Relaxed structures: Fm-3m Ag(100) on I4/mmm Mn2Au(001)

5 cells of Ag(100) on 4 of Mn2Au(001), with [031] along [010]; the film is strained by +2.4% and +2.4% in the plane and −3.4% along its normal. The learned potential PET-MAD placed the film on the substrate, for up to three pairs of terminations. DFT then relaxed up to 6 Å on each side of the interface, with the rest of the substrate held and the rest of the film rigid, and the same atoms of each slab alone.

The interface (Ag30Au12Mn24), relaxed in r2SCAN+rVV10:
66
Lattice="6.6124 0 0 0 6.6124 0 0 0 38.4" pbc="T T F"
Au 1.653 1.653 7.669
Au 4.959 1.653 7.669
Au 1.653 4.959 7.669
Au 4.959 4.959 7.669
Mn 0 0 9.095
Mn 3.306 0 9.095
Mn 0 3.306 9.095
Mn 3.306 3.306 9.095
Mn 1.653 1.653 10.47
Mn 4.959 1.653 10.47
Mn 1.653 4.959 10.47
Mn 4.959 4.959 10.47
Au 0 0 11.896
Au 3.306 0 11.896
Au 0 3.306 11.896
Au 3.306 3.306 11.896
Mn 1.653 1.653 13.322
Mn 4.959 1.653 13.322
Mn 1.653 4.959 13.322
Mn 4.959 4.959 13.322
Mn 3.309 0.003 14.693
Mn 6.609 0.003 14.693
Mn 3.309 3.303 14.693
Mn 6.61 3.303 14.693
Au 1.653 1.652 16.122
Au 4.96 1.653 16.122
Au 1.653 4.959 16.096
Au 4.959 4.958 16.122
Mn 0.002 3.306 17.558
Mn 3.305 3.306 17.558
Mn 3.305 6.612 17.557
Mn 6.611 6.609 17.558
Mn 1.654 4.962 18.825
Mn 1.651 1.649 18.939
Mn 4.96 1.651 18.911
Mn 4.959 4.957 18.938
Ag 0.188 3.394 20.437
Ag 3.217 3.485 20.435
Ag 0.082 6.425 20.44
Ag 3.129 6.529 20.436
Ag 4.967 1.658 21.509
Ag 1.662 4.979 22.487
Ag 0.533 0.979 22.912
Ag 5.697 3.801 22.941
Ag 4.264 6.122 22.928
Ag 2.854 2.41 22.956
Ag 4.992 1.663 24.763
Ag 6.354 5.682 24.848
Ag 2.377 0.315 24.857
Ag 0.984 3.035 24.867
Ag 3.634 4.289 24.876
Ag 0.361 1.014 26.8
Ag 3.006 2.336 26.8
Ag 5.651 3.659 26.8
Ag 1.683 4.981 26.8
Ag 4.328 6.304 26.8
Ag 2.341 0.351 28.782
Ag 4.986 1.674 28.782
Ag 1.019 2.997 28.782
Ag 3.664 4.319 28.782
Ag 6.309 5.641 28.782
Ag 0.355 1.014 30.713
Ag 3.001 2.337 30.713
Ag 5.645 3.659 30.713
Ag 1.678 4.982 30.713
Ag 4.323 6.304 30.713

The strained slab of Fm-3m Ag(100) alone (Ag30), relaxed in r2SCAN+rVV10:
30
Lattice="6.6124 0 0 0 6.6124 0 0 0 23.04" pbc="T T F"
Ag 2.343 0.359 6.622
Ag 4.988 1.682 6.622
Ag 1.021 3.004 6.622
Ag 3.666 4.327 6.622
Ag 6.311 5.649 6.622
Ag 0.362 1.019 8.554
Ag 3.006 2.342 8.554
Ag 5.651 3.664 8.554
Ag 1.684 4.987 8.554
Ag 4.329 6.309 8.554
Ag 2.347 0.357 10.536
Ag 4.992 1.68 10.536
Ag 1.024 3.002 10.536
Ag 3.669 4.325 10.536
Ag 6.314 5.647 10.536
Ag 0.365 1.019 12.504
Ag 3.01 2.341 12.504
Ag 5.655 3.664 12.504
Ag 1.687 4.986 12.504
Ag 4.332 6.309 12.504
Ag 2.345 0.356 14.486
Ag 4.99 1.679 14.486
Ag 1.023 3.001 14.486
Ag 3.667 4.324 14.486
Ag 6.312 5.646 14.486
Ag 0.359 1.019 16.418
Ag 3.004 2.342 16.418
Ag 5.649 3.664 16.418
Ag 1.682 4.987 16.418
Ag 4.327 6.309 16.418

The interface (Ag30Au12Mn24), relaxed in r2SCAN+rVV10:
66
Lattice="6.6124 0 0 0 6.6124 0 0 0 38.4" pbc="T T F"
Mn 0 0 7.585
Mn 3.306 0 7.585
Mn 0 3.306 7.585
Mn 3.306 3.306 7.585
Mn 1.653 1.653 8.959
Mn 4.959 1.653 8.959
Mn 1.653 4.959 8.959
Mn 4.959 4.959 8.959
Au 0 0 10.385
Au 3.306 0 10.385
Au 0 3.306 10.385
Au 3.306 3.306 10.385
Mn 1.653 1.653 11.811
Mn 4.959 1.653 11.811
Mn 1.653 4.959 11.811
Mn 4.959 4.959 11.811
Mn 0 0 13.186
Mn 3.306 0 13.186
Mn 0 3.306 13.186
Mn 3.306 3.306 13.186
Au 1.654 1.654 14.616
Au 4.96 1.652 14.616
Au 1.653 4.96 14.616
Au 4.958 4.959 14.616
Mn 0 0 16.035
Mn 3.306 0 16.027
Mn 0 3.306 16.025
Mn 3.306 3.306 16.035
Mn 1.654 1.656 17.453
Mn 4.963 1.651 17.452
Mn 1.65 4.962 17.453
Mn 4.956 4.956 17.451
Au 3.307 0.002 18.767
Au 0 3.307 18.777
Au 3.308 3.306 18.804
Au 6.608 6.61 18.804
Ag 1.624 1.224 20.665
Ag 4.509 1.675 20.681
Ag 2.056 4.94 20.651
Ag 4.971 5.382 20.666
Ag 6.6 3.296 21.426
Ag 3.293 6.601 22.769
Ag 5.941 1.187 22.988
Ag 2.099 2.637 22.986
Ag 4.496 3.963 22.988
Ag 0.654 5.402 22.987
Ag 1.347 0.678 24.924
Ag 3.984 1.942 24.924
Ag 6.604 3.296 24.856
Ag 2.61 4.653 24.925
Ag 5.248 5.916 24.926
Ag 5.942 1.313 26.872
Ag 1.975 2.636 26.872
Ag 4.62 3.958 26.872
Ag 0.652 5.281 26.872
Ag 3.297 6.603 26.872
Ag 1.31 0.651 28.854
Ag 3.955 1.973 28.854
Ag 6.6 3.296 28.854
Ag 2.633 4.618 28.854
Ag 5.278 5.941 28.854
Ag 5.937 1.314 30.786
Ag 1.97 2.636 30.786
Ag 4.614 3.959 30.786
Ag 0.647 5.281 30.786
Ag 3.292 6.604 30.786
